Relaxed crystal structures

HfMoO5 (P4/nmm), relaxed in r2SCAN+rVV10:
{"group": "P4/nmm", "origin": 2, "cell": {"a": 5.307, "c": 8.166}, "sites": [["Hf", "2c", 0.25, 0.25, 0.238], ["Mo", "2c", 0.25, 0.25, 0.7734], ["O", "2c", 0.25, 0.25, 0.9945], ["O", "8j", 0.0127, 0.0127, 0.7143]]}

HfMoO5 (Pbcm), relaxed in r2SCAN+rVV10:
{"group": "Pbcm", "cell": {"a": 3.95, "b": 12.209, "c": 7.271}, "sites": [["Hf", "4d", -0.0047, 0.0231, 0.25], ["Mo", "4c", 0.0981, 0.25, 0], ["O", "4d", 0.4975, 0.0425, 0.25], ["O", "4c", 0.5282, 0.25, 0], ["O", "4d", 1.0116, 0.2092, 0.25], ["O", "8e", 0.0132, 0.1024, 0.9484]]}

HfMoO5 (P4/n), relaxed in r2SCAN+rVV10:
{"group": "P4/n", "origin": 2, "cell": {"a": 7.03, "c": 4.008}, "sites": [["Hf", "2c", 0.25, 0.25, 0.7708], ["Mo", "2b", 0.75, 0.25, 0.5], ["O", "2c", 0.25, 0.25, 0.26], ["O", "8g", 0.5476, 0.2955, 0.7477]]}

HfMoO5 (P41212), relaxed in r2SCAN+rVV10:
{"group": "P4_12_12", "cell": {"a": 10.502, "c": 4.052}, "sites": [["Hf", "4a", 0.0899, 0.0899, 0], ["Mo", "4a", 0.7132, 0.7132, 0], ["O", "4a", 0.9482, 0.9482, 0], ["O", "8b", 0.1559, 0.2682, 0.7653], ["O", "8b", 0.9346, 0.2196, 0.0396]]}

HfMoO5 (P-1), relaxed in r2SCAN+rVV10:
{"group": "P-1", "cell": {"a": 6.747, "b": 4.857, "c": 5.529, "alpha": 91.21, "beta": 103.24, "gamma": 107.4}, "sites": [["Mo", "2i", 0.2692, 0.4073, 0.2731], ["Hf", "2i", 0.7084, 0.0651, 0.2269], ["O", "2i", 0.0279, 0.1105, 0.2531], ["O", "2i", 0.2229, 0.5495, 0.9836], ["O", "2i", 0.205, 0.6637, 0.4552], ["O", "2i", 0.5859, 0.7045, 0.3808], ["O", "2i", 0.4132, 0.144, 0.1368]]}

HfMoO5 (P21/c), relaxed in r2SCAN+rVV10:
{"group": "P2_1/n", "cell": {"a": 13.057, "b": 4.851, "c": 5.5, "beta": 103.68}, "sites": [["Mo", "4e", 0.1316, 0.2669, 0.2647], ["Hf", "4e", 0.8524, 0.2124, 0.2213], ["O", "4e", 0.0092, 0.0972, 0.2532], ["O", "4e", 0.1059, 0.4462, 0.9789], ["O", "4e", 0.1124, 0.5554, 0.4635], ["O", "4e", 0.2978, 0.4655, 0.3582], ["O", "4e", 0.2071, 0.0989, 0.6139]]}

HfMoO5 (Pnma), relaxed in r2SCAN+rVV10:
{"group": "Pnma", "cell": {"a": 12.449, "b": 5.798, "c": 7.321}, "sites": [["Hf", "4c", 0.0547, 0.25, 0.3537], ["Mo", "4c", 0.3458, 0.25, 0.5316], ["O", "4b", 0, 0, 0.5], ["O", "8d", 0.1257, 0.9985, 0.1587], ["O", "4c", 0.208, 0.25, 0.4717], ["O", "4c", 0.425, 0.25, 0.3309]]}

HfMoO5 (P-1), relaxed in r2SCAN+rVV10:
{"group": "P-1", "cell": {"a": 5.117, "b": 5.369, "c": 30.714, "alpha": 88, "beta": 84.27, "gamma": 90.37}, "sites": [["Hf", "2i", 0.0098, 0.1571, 0.0455], ["Hf", "2i", 0.434, 0.6558, 0.0453], ["Hf", "2i", 0.8936, 0.6646, 0.1192], ["Hf", "2i", 0.4633, 0.159, 0.1199], ["Hf", "2i", 0.3389, 0.48, 0.2064], ["Mo", "2i", 0.8576, -0.0248, 0.2125], ["Mo", "2i", 0.8398, 0.9235, 0.3279], ["Mo", "2i", 0.3628, 0.4319, 0.3231], ["Mo", "2i", 0.7783, 0.7093, 0.4443], ["Mo", "2i", 0.3036, 0.213, 0.4389], ["O", "2i", 0.1691, 0.8404, 0.0112], ["O", "2i", 0.3166, 0.3405, 0.0112], ["O", "2i", 0.7085, 0.3879, 0.0729], ["O", "2i", 0.7027, 0.8881, 0.0733], ["O", "2i", 0.1847, 0.4227, 0.0916], ["O", "2i", 0.2065, 0.9223, 0.091], ["O", "2i", 0.756, -0.0032, 0.1496], ["O", "2i", 0.5707, 0.4931, 0.1496], ["O", "2i", 0.0579, 0.6751, 0.1796], ["O", "2i", 0.2154, 0.1575, 0.1802], ["O", "2i", 0.7115, 0.2625, 0.2218], ["O", "2i", 0.5771, 0.7776, 0.2235], ["O", "2i", -0.0006, 0.9046, 0.2641], ["O", "2i", 0.2507, 0.3857, 0.2703], ["O", "2i", 0.6707, 0.5753, 0.3103], ["O", "2i", 0.5599, 0.0747, 0.3131], ["O", "2i", 0.0357, 0.171, 0.3396], ["O", "2i", 0.1645, 0.6816, 0.3384], ["O", "2i", 0.7226, 0.8166, 0.3835], ["O", "2i", 0.419, 0.3195, 0.3832], ["O", "2i", 0.5847, 0.0658, 0.4539], ["O", "2i", 0.4705, 0.5655, 0.4548], ["O", "2i", -0.0197, 0.4628, 0.4291], ["O", "2i", 0.1044, -0.0364, 0.4287], ["O", "2i", 0.8563, 0.7491, 0.5003]]}

HfMoO5 (P21/c), no spin, relaxed in r2SCAN+rVV10:
{"group": "P2_1/c", "cell": {"a": 25.703, "b": 5.086, "c": 5.266, "beta": 96.77}, "sites": [["Hf", "4e", 0.0548, 0.0399, 0.1947], ["Hf", "4e", 0.1438, 0.96, 0.7643], ["Mo", "4e", 0.2564, -0.0079, 0.0985], ["Mo", "4e", 0.4157, -0.0191, 0.2089], ["O", "4e", 0.0142, 0.1655, 0.8397], ["O", "4e", 0.0883, 0.7541, 0.4555], ["O", "4e", 0.11, 0.2389, 0.497], ["O", "4e", 0.1808, 0.8477, 0.127], ["O", "4e", 0.218, 0.1686, 0.8194], ["O", "4e", 0.2711, 0.7018, -0.0736], ["O", "4e", 0.3122, 0.1672, 0.1399], ["O", "4e", 0.3872, 0.7182, 0.3934], ["O", "4e", 0.4113, 0.2312, 0.4532], ["O", "4e", 0.479, 0.9044, 0.2352]]}

HfMoO5 (Pbcn), relaxed in r2SCAN+rVV10:
{"group": "Pbcn", "cell": {"a": 24.253, "b": 5.389, "c": 4.988}, "sites": [["Mo", "8d", 0.0928, 0.691, 0.2502], ["Hf", "8d", 0.1968, 0.2288, 0.3046], ["O", "8d", 0.0602, 0.3901, 0.4345], ["O", "8d", 0.0508, 0.8833, 0.4136], ["O", "8d", 0.1511, 0.5767, 0.5169], ["O", "8d", 0.1493, 0.0935, 0.6267], ["O", "8d", 0.2572, 0.4163, 0.4946]]}

HfMoO5 (Pnma), relaxed in r2SCAN:
{"group": "Pnma", "cell": {"a": 12.474, "b": 5.811, "c": 7.339}, "sites": [["Hf", "4c", 0.0548, 0.25, 0.354], ["Mo", "4c", 0.346, 0.25, 0.5314], ["O", "4b", 0, 0, 0.5], ["O", "8d", 0.1258, 0.9975, 0.1588], ["O", "4c", 0.2085, 0.25, 0.4705], ["O", "4c", 0.4258, 0.25, 0.3319]]}

HfMoO5 (P21/c), relaxed in HSE06+D3:
{"group": "P2_1/n", "cell": {"a": 13.023, "b": 4.834, "c": 5.479, "beta": 103.48}, "sites": [["Mo", "4e", 0.1316, 0.2709, 0.267], ["Hf", "4e", 0.852, 0.2086, 0.2173], ["O", "4e", 0.0104, 0.1008, 0.2544], ["O", "4e", 0.1064, 0.4475, 0.9824], ["O", "4e", 0.1131, 0.555, 0.4655], ["O", "4e", 0.2979, 0.4694, 0.3582], ["O", "4e", 0.2071, 0.1004, 0.6126]]}

HfMoO5 (Pnma), relaxed in HSE06+D3:
{"group": "Pnma", "cell": {"a": 12.421, "b": 5.776, "c": 7.295}, "sites": [["Hf", "4c", 0.0546, 0.25, 0.3532], ["Mo", "4c", 0.3453, 0.25, 0.5313], ["O", "4b", 0, 0, 0.5], ["O", "8d", 0.1265, 0.9973, 0.1577], ["O", "4c", 0.2083, 0.25, 0.4715], ["O", "4c", 0.4245, 0.25, 0.332]]}

HfMoO5 (P21/c), relaxed in r2SCAN+rVV10:
{"group": "P2_1/c", "cell": {"a": 7.646, "b": 12.574, "c": 9.072, "beta": 119.56}, "sites": [["Hf", "4e", 0.0139, 0.0535, 0.3358], ["Hf", "4e", 0.4448, 0.5423, 0.1458], ["Mo", "4e", 0.102, 0.1636, 0.997], ["Mo", "4e", 0.4141, 0.6743, 0.5318], ["O", "4e", 0.027, 0.0659, 0.8373], ["O", "4e", 0.0283, 0.2073, 0.4123], ["O", "4e", 0.0443, 0.6406, 0.4031], ["O", "4e", 0.1726, 0.0209, 0.596], ["O", "4e", 0.3189, 0.0302, 0.4082], ["O", "4e", 0.326, 0.6079, 0.3307], ["O", "4e", 0.3266, 0.692, 0.0261], ["O", "4e", 0.3349, 0.1921, 0.8985], ["O", "4e", 0.341, 0.1481, 0.1743], ["O", "4e", 0.4145, 0.5856, 0.6875]]}
